Relaxed structures: Ge/Si0.59375Ge0.28125Sn0.125 on Si0.125Ge0.875(001)

Each layer is strained to the substrate's lattice, and an alloy is one quasirandom cell.

Bulk Si0.59375Ge0.28125Sn0.125, strained in its (001) plane (9 Ge, 19 Si and 4 Sn atoms), relaxed in r2SCAN+rVV10:
32
Lattice="7.9521 0 0 0 7.9521 0 0 0 11.249" pbc="T T T"
Sn 3.986 4.028 0.715
Si 3.988 7.879 0.722
Ge 7.95 4.088 0.876
Si 0.001 7.845 0.859
Si 2.024 7.912 2.124
Si 5.939 7.862 2.121
Si 1.95 4.004 2.249
Si 6.01 4.048 2.244
Si 2.085 1.96 3.443
Ge 5.872 1.961 3.45
Si 1.991 5.985 3.568
Si 5.962 5.98 3.571
Si 3.943 1.964 4.89
Si 3.99 5.993 4.865
Si 7.934 5.981 4.909
Sn 0.033 1.983 4.956
Ge 3.955 4.017 6.242
Si 3.98 7.921 6.22
Si 7.935 7.815 6.342
Si 0.008 4.126 6.373
Ge 2.004 7.8 7.594
Ge 5.945 3.992 7.727
Si 1.994 4.142 7.654
Ge 5.94 7.936 7.665
Sn 2.046 1.993 9.009
Si 5.906 1.958 9.039
Si 2.015 5.978 9.131
Ge 5.935 5.994 9.165
Si 3.94 6.076 10.474
Ge 4.086 1.86 10.551
Ge 0.035 5.996 10.575
Sn 7.852 1.97 10.659

A superlattice of the two layers (59 Ge, 31 Si and 6 Sn atoms), relaxed in r2SCAN:
96
Lattice="7.9521 0 0 0 7.9521 0 0 0 33.8999" pbc="T T T"
Ge 3.967 0.003 0.648
Ge 3.968 3.965 0.629
Ge 0.006 4.089 0.724
Ge 0.007 7.828 0.794
Ge 2.009 3.994 2.115
Ge 5.941 3.992 2.101
Ge 2.02 7.928 2.145
Ge 5.93 7.929 2.129
Ge 1.988 1.991 3.528
Ge 5.964 1.991 3.519
Ge 2.025 5.954 3.574
Ge 5.927 5.955 3.561
Ge 3.978 1.99 4.953
Ge 7.95 1.987 4.953
Ge 3.98 5.957 5.017
Ge 7.949 5.96 4.95
Ge 3.978 0.012 6.402
Ge 3.978 3.959 6.402
Ge 7.951 3.974 6.382
Ge 7.951 7.95 6.383
Ge 1.985 0.004 7.819
Ge 5.968 0.004 7.821
Ge 1.987 3.971 7.81
Ge 5.966 3.971 7.812
Ge 1.989 1.994 9.241
Ge 5.965 1.994 9.241
Ge 1.992 5.957 9.236
Ge 5.962 5.957 9.236
Ge 0 2.005 10.652
Ge 3.978 1.993 10.671
Ge 0 5.949 10.654
Ge 3.977 5.96 10.671
Ge -0.001 0.006 12.034
Ge 3.978 0.001 12.092
Ge 0 3.973 12.104
Ge 3.978 3.976 12.112
Ge 1.956 0.006 13.473
Ge 5.998 0.005 13.48
Ge 1.985 3.971 13.539
Ge 5.97 3.972 13.543
Ge 1.97 1.957 14.939
Ge 5.984 1.958 14.946
Ge 1.955 5.996 14.915
Ge 5.999 5.995 14.927
Ge 3.973 1.867 16.329
Ge 3.972 6.093 16.262
Ge 0.005 1.959 16.412
Ge 0.007 5.995 16.412
Si 0.006 0.003 17.82
Ge 0.011 3.975 17.834
Sn 3.969 4.014 17.76
Si 3.973 7.921 17.778
Si 2.001 7.933 19.144
Si 5.954 7.92 19.12
Si 6.03 4.01 19.232
Si 1.927 3.998 19.27
Si 2.083 1.966 20.474
Ge 5.874 1.97 20.495
Si 5.985 5.985 20.526
Si 1.964 5.991 20.57
Si 3.998 5.996 21.832
Si 3.94 1.968 21.915
Si 7.923 5.985 21.919
Sn 0.037 1.986 21.989
Ge 3.957 4.031 23.244
Si 3.983 7.912 23.22
Si 0.005 4.134 23.39
Si 7.932 7.812 23.36
Ge 2.007 7.795 24.603
Ge 5.944 3.995 24.741
Si 1.995 4.15 24.662
Ge 5.936 7.934 24.678
Sn 2.047 1.996 26.02
Si 5.904 1.958 26.053
Si 2.016 5.977 26.145
Ge 5.935 5.994 26.181
Si 3.939 6.071 27.486
Ge 4.087 1.861 27.57
Ge 0.037 5.996 27.59
Sn 7.851 1.966 27.679
Sn 3.99 4.032 28.988
Si 3.989 7.87 28.979
Ge 7.948 4.091 29.145
Si 0.002 7.836 29.13
Si 5.931 7.845 30.385
Si 2.034 7.906 30.386
Si 1.948 4.003 30.517
Si 6.013 4.063 30.525
Si 2.09 1.953 31.7
Ge 5.867 1.951 31.687
Si 2.002 5.983 31.838
Si 5.957 5.988 31.882
Si 3.955 1.974 33.132
Sn 0.023 1.947 33.183
Si 0.012 5.996 33.186
Si 3.968 5.969 33.182
